Relaxed structures: Fd-3m LaMg2(100) on P4/mmm TiAlN2(001) [rock salt (100)]

2 cells of LaMg2(100) on 9 of TiAlN2(001), with [010] along [100]; the film is strained by +0.1% and +0.1% in the plane and +0.1% along its normal. The learned potential PET-MAD placed the film on the substrate, for up to three pairs of terminations. DFT then relaxed up to 6 Å on each side of the interface, with the rest of the substrate held and the rest of the film rigid, and the same atoms of each slab alone.

The interface (27 Al, 12 La, 24 Mg, 54 N and 27 Ti atoms), relaxed in r2SCAN+rVV10:
144
Lattice="8.7701 0 0 0 8.7701 0 0 0 38.4" pbc="T T F"
N 1.457 1.462 7.173
N 4.38 1.462 7.173
N 7.304 1.462 7.173
N 1.457 4.386 7.173
N 4.38 4.386 7.173
N 7.304 4.386 7.173
N 1.457 7.309 7.173
N 4.38 7.309 7.173
N 7.304 7.309 7.173
Al 0 0.003 7.26
Al 2.923 0.003 7.26
Al 5.846 0.003 7.26
Al 0 2.926 7.26
Al 2.923 2.926 7.26
Al 5.846 2.926 7.26
Al 0 5.849 7.26
Al 2.923 5.849 7.26
Al 5.846 5.849 7.26
N -0.001 0 9.338
N 2.923 0 9.338
N 5.846 0 9.338
Ti 1.461 1.462 9.331
Ti 4.385 1.462 9.331
Ti 7.308 1.462 9.331
N -0.001 2.923 9.338
N 2.923 2.923 9.338
N 5.846 2.923 9.338
Ti 1.461 4.385 9.331
Ti 4.385 4.385 9.331
Ti 7.308 4.385 9.331
N -0.001 5.846 9.338
N 2.923 5.846 9.338
N 5.846 5.846 9.338
Ti 1.461 7.308 9.331
Ti 4.385 7.308 9.331
Ti 7.308 7.308 9.331
Al 0 0 11.416
Al 2.923 0 11.416
Al 5.847 0 11.416
N 1.462 1.462 11.416
N 4.385 1.462 11.416
N 7.308 1.462 11.416
Al 0 2.923 11.416
Al 2.923 2.923 11.416
Al 5.847 2.923 11.416
N 1.462 4.385 11.416
N 4.385 4.385 11.416
N 7.308 4.385 11.416
Al 0 5.847 11.416
Al 2.923 5.847 11.416
Al 5.847 5.847 11.416
N 1.462 7.308 11.416
N 4.385 7.308 11.416
N 7.308 7.308 11.416
N 8.762 0.015 13.503
Ti 4.38 1.443 13.512
Ti 1.506 1.458 13.508
Ti 7.268 1.481 13.508
N 0.002 2.898 13.503
N 2.921 2.941 13.499
N 5.848 2.931 13.495
Ti 1.421 4.403 13.516
Ti 4.402 4.356 13.506
Ti 7.335 4.402 13.513
N 2.943 5.84 13.505
N 5.825 5.849 13.503
N 0.002 5.858 13.498
Ti 1.456 7.293 13.515
Ti 7.316 7.275 13.519
Ti 4.382 7.36 13.512
N 2.91 8.761 13.494
N 5.867 8.764 13.496
Al 8.762 0.006 15.601
N 1.479 1.452 15.584
N 4.389 1.453 15.607
N 7.287 1.47 15.601
Al 2.937 2.924 15.622
Al 8.765 2.92 15.622
N 1.45 4.39 15.593
N 4.398 4.375 15.597
N 7.31 4.389 15.599
Al 2.937 5.849 15.602
Al 5.841 5.846 15.629
N 1.461 7.307 15.586
N 4.385 7.335 15.611
N 7.306 7.302 15.611
Al 5.839 0.01 15.655
Al 5.846 2.931 15.662
Al 8.762 5.84 15.652
Al 2.932 8.766 15.659
N 8.765 0 17.598
N 0.015 2.913 17.596
N 2.924 2.932 17.597
N 2.932 5.848 17.588
N 5.839 5.854 17.632
N 5.849 0.003 17.689
Ti 1.471 1.44 17.704
N 5.846 2.945 17.694
Ti 1.492 4.403 17.722
N 0.002 5.85 17.7
Ti 1.445 7.294 17.709
Ti 7.303 7.315 17.745
N 2.907 8.752 17.703
Ti 4.376 1.478 17.8
Ti 7.307 1.458 17.762
Ti 4.382 4.417 17.762
Ti 7.316 4.391 17.782
Ti 4.383 7.291 17.786
Mg 0.06 2.771 19.811
Mg 2.951 2.863 19.85
Mg 5.722 0.199 19.91
Mg 0.014 5.844 20.014
La 2.447 8.508 20.534
La 5.966 3.469 20.621
Mg 3.034 5.179 21.611
Mg 7.85 0.477 21.848
Mg 5.643 6.879 21.818
Mg 1.27 2.774 22.308
La 4.438 1.518 23.089
La 8.761 5.981 23.313
Mg 3.333 7.085 24.044
Mg 1.126 0.466 24.142
Mg 7.631 2.682 24.076
Mg 5.442 4.868 24.057
La 2.219 3.799 25.265
La 6.604 8.184 25.265
Mg 3.315 0.51 26.361
Mg 5.508 2.703 26.361
Mg 7.7 4.895 26.361
Mg 1.123 7.088 26.361
La 0.023 1.61 27.422
La 4.408 5.995 27.422
Mg 5.507 0.511 28.505
Mg 3.313 2.707 28.508
Mg 1.122 4.896 28.505
Mg 7.698 7.092 28.508
La 6.605 3.798 29.661
La 2.22 8.183 29.661
Mg 7.707 0.52 30.702
Mg 1.106 2.692 30.699
Mg 3.322 4.905 30.702
Mg 5.491 7.077 30.699
La 4.41 1.612 31.473
La 0.025 5.997 31.473

The strained slab of Fd-3m LaMg2(100) alone (12 La and 24 Mg atoms), relaxed in r2SCAN+rVV10:
36
Lattice="8.7701 0 0 0 8.7701 0 0 0 25.6" pbc="T T F"
Mg 5.509 0.61 6.996
Mg 3.357 2.762 6.996
Mg 1.124 4.995 6.996
Mg 7.742 7.147 6.996
La 6.627 3.877 8.025
La 2.242 8.262 8.025
Mg 7.739 0.606 9.073
Mg 1.13 2.766 9.074
Mg 3.354 4.991 9.073
Mg 5.515 7.151 9.074
La 4.435 1.686 10.06
La 0.05 6.071 10.06
Mg 1.155 0.581 11.24
Mg 7.714 2.792 11.238
Mg 5.54 4.966 11.24
Mg 3.329 7.178 11.238
La 2.244 3.878 12.335
La 6.629 8.264 12.335
Mg 3.341 0.59 13.431
Mg 5.533 2.782 13.431
Mg 7.726 4.975 13.431
Mg 1.148 7.167 13.431
La 0.048 1.689 14.492
La 4.434 6.074 14.492
Mg 5.533 0.59 15.575
Mg 3.339 2.786 15.578
Mg 1.147 4.976 15.575
Mg 7.724 7.171 15.578
La 6.63 3.877 16.731
La 2.245 8.262 16.731
Mg 7.733 0.599 17.772
Mg 1.131 2.771 17.769
Mg 3.348 4.984 17.772
Mg 5.516 7.156 17.769
La 4.436 1.692 18.543
La 0.05 6.077 18.543

The interface (27 Al, 12 La, 24 Mg, 54 N and 27 Ti atoms), relaxed in r2SCAN+rVV10:
144
Lattice="8.7701 0 0 0 8.7701 0 0 0 38.4" pbc="T T F"
N 1.457 1.462 7.176
N 4.38 1.462 7.176
N 7.304 1.462 7.176
N 1.457 4.386 7.176
N 4.38 4.386 7.176
N 7.304 4.386 7.176
N 1.457 7.309 7.176
N 4.38 7.309 7.176
N 7.304 7.309 7.176
Al 0 0.003 7.263
Al 2.923 0.003 7.263
Al 5.846 0.003 7.263
Al 0 2.926 7.263
Al 2.923 2.926 7.263
Al 5.846 2.926 7.263
Al 0 5.849 7.263
Al 2.923 5.849 7.263
Al 5.846 5.849 7.263
N -0.001 0 9.341
N 2.923 0 9.341
N 5.846 0 9.341
Ti 1.461 1.462 9.334
Ti 4.385 1.462 9.334
Ti 7.308 1.462 9.334
N -0.001 2.923 9.341
N 2.923 2.923 9.341
N 5.846 2.923 9.341
Ti 1.461 4.385 9.334
Ti 4.385 4.385 9.334
Ti 7.308 4.385 9.334
N -0.001 5.846 9.341
N 2.923 5.846 9.341
N 5.846 5.846 9.341
Ti 1.461 7.308 9.334
Ti 4.385 7.308 9.334
Ti 7.308 7.308 9.334
Al 0 0 11.419
Al 2.923 0 11.419
Al 5.847 0 11.419
N 1.462 1.462 11.419
N 4.385 1.462 11.419
N 7.308 1.462 11.419
Al 0 2.923 11.419
Al 2.923 2.923 11.419
Al 5.847 2.923 11.419
N 1.462 4.385 11.419
N 4.385 4.385 11.419
N 7.308 4.385 11.419
Al 0 5.847 11.419
Al 2.923 5.847 11.419
Al 5.847 5.847 11.419
N 1.462 7.308 11.419
N 4.385 7.308 11.419
N 7.308 7.308 11.419
N 5.838 0.01 13.5
Ti 4.365 1.446 13.52
Ti 7.32 1.446 13.525
Ti 1.463 1.462 13.53
N 2.931 2.916 13.5
N 5.841 2.915 13.511
N 8.766 2.926 13.509
Ti 1.476 4.372 13.525
Ti 4.372 4.395 13.525
Ti 7.307 4.388 13.525
N 5.848 5.844 13.509
N 0.009 5.853 13.511
N 2.914 5.856 13.5
Ti 1.476 7.327 13.52
Ti 4.387 7.308 13.53
Ti 7.298 7.32 13.525
N 0.008 8.763 13.5
N 2.924 8.768 13.491
N 4.367 1.446 15.632
N 7.317 1.448 15.594
N 1.46 1.463 15.643
Al 0.005 2.918 15.633
Al 5.821 2.898 15.61
N 1.474 4.377 15.594
N 4.371 4.393 15.594
N 7.31 4.385 15.594
Al 0.026 5.873 15.61
Al 5.842 5.851 15.634
N 1.479 7.326 15.632
N 4.389 7.305 15.643
N 7.298 7.323 15.594
Al 5.816 0.006 15.704
Al 2.928 2.893 15.706
Al 2.918 5.877 15.703
Al 0.031 8.765 15.705
Al 2.924 0 15.757
N 5.837 2.914 17.551
N 0.009 5.856 17.551
N 8.762 0.003 17.709
Ti 7.286 1.532 17.714
N 2.92 2.932 17.71
N 8.752 2.942 17.666
Ti 1.391 4.407 17.715
Ti 4.456 4.362 17.715
Ti 7.308 4.386 17.726
N 2.927 5.838 17.707
N 5.865 5.828 17.665
Ti 7.331 7.237 17.716
N 5.856 8.767 17.708
N 2.924 0 17.757
Ti 1.431 1.492 17.899
Ti 4.417 7.277 17.894
Ti 4.385 1.46 18.023
Ti 1.464 7.309 18.022
La 7.318 0.002 20.166
Mg 8.57 3.124 20.185
La 2.922 4.378 20.166
Mg 6.03 5.664 20.179
Mg 1.887 1.038 20.876
Mg 3.938 7.757 20.858
La 0.454 6.326 21.347
La 5.367 2.472 21.352
Mg 8.408 1.167 23.053
Mg 1.755 3.286 23.053
Mg 4.047 5.523 23.052
Mg 6.171 7.645 23.051
La 2.903 0.018 24.104
La 7.285 4.407 24.222
Mg 6.189 1.117 25.151
Mg 3.997 3.31 25.151
Mg 1.804 5.502 25.151
Mg 8.382 7.695 25.151
La 0.708 2.213 26.247
La 5.093 6.598 26.247
Mg 3.998 1.115 27.304
Mg 6.189 3.308 27.307
Mg 8.383 5.5 27.304
Mg 1.804 7.692 27.307
La 7.281 0.025 28.501
La 2.896 4.41 28.501
Mg 1.817 1.101 29.471
Mg 8.363 3.323 29.476
Mg 6.202 5.486 29.471
Mg 3.978 7.708 29.476
La 5.092 2.203 30.49
La 0.707 6.588 30.49
Mg 8.374 1.102 31.521
Mg 1.814 3.313 31.523
Mg 3.989 5.487 31.521
Mg 6.199 7.698 31.523

The strained slab of Fd-3m LaMg2(100) alone (12 La and 24 Mg atoms), relaxed in r2SCAN+rVV10:
36
Lattice="8.7701 0 0 0 8.7701 0 0 0 25.6" pbc="T T F"
La 2.673 4.611 7.04
La 7.469 8.586 7.041
Mg 1.83 1.154 7.789
Mg 8.283 3.302 7.781
Mg 6.129 5.453 7.79
Mg 3.982 7.769 7.781
La 0.667 6.621 8.757
La 5.049 2.235 8.885
Mg 8.353 1.107 10.001
Mg 1.75 3.355 10.004
Mg 3.929 5.533 10.004
Mg 6.177 7.701 10.002
La 2.879 0.055 11.148
La 7.227 4.403 11.146
Mg 6.148 1.137 12.174
Mg 3.956 3.329 12.174
Mg 1.763 5.522 12.174
Mg 8.341 7.714 12.174
La 0.667 2.233 13.27
La 5.052 6.618 13.27
Mg 3.957 1.134 14.328
Mg 6.148 3.327 14.33
Mg 8.342 5.519 14.328
Mg 1.763 7.712 14.33
La 7.24 0.044 15.524
La 2.855 4.429 15.524
Mg 1.775 1.12 16.494
Mg 8.322 3.342 16.499
Mg 6.16 5.505 16.494
Mg 3.937 7.727 16.499
La 5.051 2.222 17.514
La 0.666 6.607 17.514
Mg 8.333 1.122 18.544
Mg 1.773 3.333 18.546
Mg 3.948 5.507 18.544
Mg 6.158 7.718 18.546

The interface (27 Al, 12 La, 24 Mg, 54 N and 27 Ti atoms), relaxed in r2SCAN+rVV10:
144
Lattice="8.7701 0 0 0 8.7701 0 0 0 38.4" pbc="T T F"
N 1.457 1.462 6.882
N 4.38 1.462 6.882
N 7.304 1.462 6.882
N 1.457 4.386 6.882
N 4.38 4.386 6.882
N 7.304 4.386 6.882
N 1.457 7.309 6.882
N 4.38 7.309 6.882
N 7.304 7.309 6.882
Al 0 0.003 6.969
Al 2.923 0.003 6.969
Al 5.846 0.003 6.969
Al 0 2.926 6.969
Al 2.923 2.926 6.969
Al 5.846 2.926 6.969
Al 0 5.849 6.969
Al 2.923 5.849 6.969
Al 5.846 5.849 6.969
N -0.001 0 9.047
N 2.923 0 9.047
N 5.846 0 9.047
Ti 1.461 1.462 9.04
Ti 4.385 1.462 9.04
Ti 7.308 1.462 9.04
N -0.001 2.923 9.047
N 2.923 2.923 9.047
N 5.846 2.923 9.047
Ti 1.461 4.385 9.04
Ti 4.385 4.385 9.04
Ti 7.308 4.385 9.04
N -0.001 5.846 9.047
N 2.923 5.846 9.047
N 5.846 5.846 9.047
Ti 1.461 7.308 9.04
Ti 4.385 7.308 9.04
Ti 7.308 7.308 9.04
Al 0 0 11.125
Al 2.923 0 11.125
Al 5.847 0 11.125
N 1.462 1.462 11.125
N 4.385 1.462 11.125
N 7.308 1.462 11.125
Al 0 2.923 11.125
Al 2.923 2.923 11.125
Al 5.847 2.923 11.125
N 1.462 4.385 11.125
N 4.385 4.385 11.125
N 7.308 4.385 11.125
Al 0 5.847 11.125
Al 2.923 5.847 11.125
Al 5.847 5.847 11.125
N 1.462 7.308 11.125
N 4.385 7.308 11.125
N 7.308 7.308 11.125
N 2.934 0.01 13.21
N 8.757 0.005 13.199
Ti 1.444 1.411 13.214
Ti 4.415 1.494 13.219
Ti 7.294 1.489 13.219
N 0.023 2.932 13.208
N 2.898 2.925 13.211
N 5.851 2.927 13.206
Ti 1.461 4.441 13.219
Ti 4.413 4.369 13.22
Ti 7.285 4.363 13.223
N 2.928 5.834 13.199
N 8.757 5.833 13.205
N 5.855 5.871 13.208
Ti 1.456 7.304 13.223
Ti 4.335 7.29 13.214
Ti 7.365 7.307 13.219
N 5.848 8.746 13.211
N 1.44 1.44 15.284
N 4.39 1.469 15.274
N 7.326 1.474 15.284
Al 0.006 2.938 15.34
Al 2.908 2.934 15.275
Al 5.858 2.934 15.341
N 1.449 4.407 15.326
N 4.399 4.403 15.284
N 7.309 4.384 15.344
Al 5.863 5.852 15.341
N 1.455 7.301 15.342
N 4.365 7.284 15.283
N 7.328 7.299 15.327
Al 2.91 8.756 15.317
Al 5.856 8.756 15.274
Al 0 5.849 15.396
Al 2.901 5.849 15.383
Al 0.003 8.748 15.384
N 2.922 2.92 17.226
N 5.844 8.769 17.225
N 2.929 0.005 17.293
N 5.841 2.917 17.327
N 8.756 0.008 17.42
Ti 7.263 1.448 17.386
Ti 1.505 1.485 17.387
Ti 4.385 1.461 17.384
N 0.015 2.911 17.406
Ti 4.371 4.339 17.386
N 2.932 5.832 17.419
N 8.767 5.844 17.426
N 5.834 5.861 17.406
Ti 4.408 7.352 17.386
Ti 1.478 4.357 17.547
Ti 7.326 4.403 17.537
Ti 7.28 7.325 17.547
Ti 1.44 7.286 17.593
Mg 2.963 0.039 19.462
Mg 5.819 2.895 19.508
La 8.733 1.217 20.023
La 4.146 5.812 20.021
Mg 5.486 0.253 20.818
Mg 3.171 2.567 20.812
Mg 0.9 4.649 20.899
Mg 7.567 6.751 20.902
La 2.09 7.943 22.426
La 6.555 3.637 22.522
Mg 7.548 0.257 23.236
Mg 1.027 2.453 23.242
Mg 3.175 4.63 23.235
Mg 5.37 6.879 23.243
La 8.649 5.732 24.214
La 4.279 1.362 24.269
Mg 0.978 0.252 25.496
Mg 7.555 2.444 25.496
Mg 5.363 4.637 25.496
Mg 3.17 6.829 25.496
La 2.078 3.543 26.533
La 6.463 7.929 26.533
Mg 3.167 0.246 27.645
Mg 7.552 4.631 27.645
Mg 5.354 2.432 27.652
Mg 0.969 6.817 27.652
La 8.66 1.363 28.775
La 4.275 5.748 28.775
Mg 5.348 0.23 29.844
Mg 3.149 2.43 29.842
Mg 0.963 4.615 29.844
Mg 7.534 6.815 29.842
La 6.441 3.505 30.76
La 2.056 7.89 30.76
Mg 0.757 2.211 31.766
Mg 5.142 6.596 31.766

The strained slab of Fd-3m LaMg2(100) alone (12 La and 24 Mg atoms), relaxed in r2SCAN+rVV10:
36
Lattice="8.7701 0 0 0 8.7701 0 0 0 25.6" pbc="T T F"
Mg 5.05 2.115 6.432
Mg 2.694 8.53 6.439
La 8.254 0.921 7.476
La 3.858 5.32 7.476
Mg 2.734 2.072 8.444
Mg 0.543 4.247 8.411
Mg 7.171 6.39 8.416
Mg 4.997 8.579 8.448
La 6.033 3.118 9.466
La 1.675 7.53 9.463
Mg 0.555 2.043 10.608
Mg 2.758 4.253 10.611
Mg 4.963 6.404 10.61
Mg 7.175 8.608 10.614
La 3.882 0.958 11.781
La 8.261 5.337 11.805
Mg 7.15 2.036 12.815
Mg 4.958 4.229 12.815
Mg 2.765 6.421 12.815
Mg 0.573 8.614 12.815
La 1.673 3.135 13.851
La 6.058 7.52 13.851
Mg 4.949 2.024 14.97
Mg 7.147 4.223 14.963
Mg 0.564 6.409 14.97
Mg 2.762 8.608 14.963
La 8.255 0.955 16.094
La 3.87 5.34 16.094
Mg 2.744 2.022 17.16
Mg 0.558 4.207 17.162
Mg 7.129 6.407 17.16
Mg 4.943 8.592 17.162
La 6.036 3.097 18.078
La 1.651 7.482 18.078
Mg 0.352 1.803 19.085
Mg 4.737 6.188 19.085
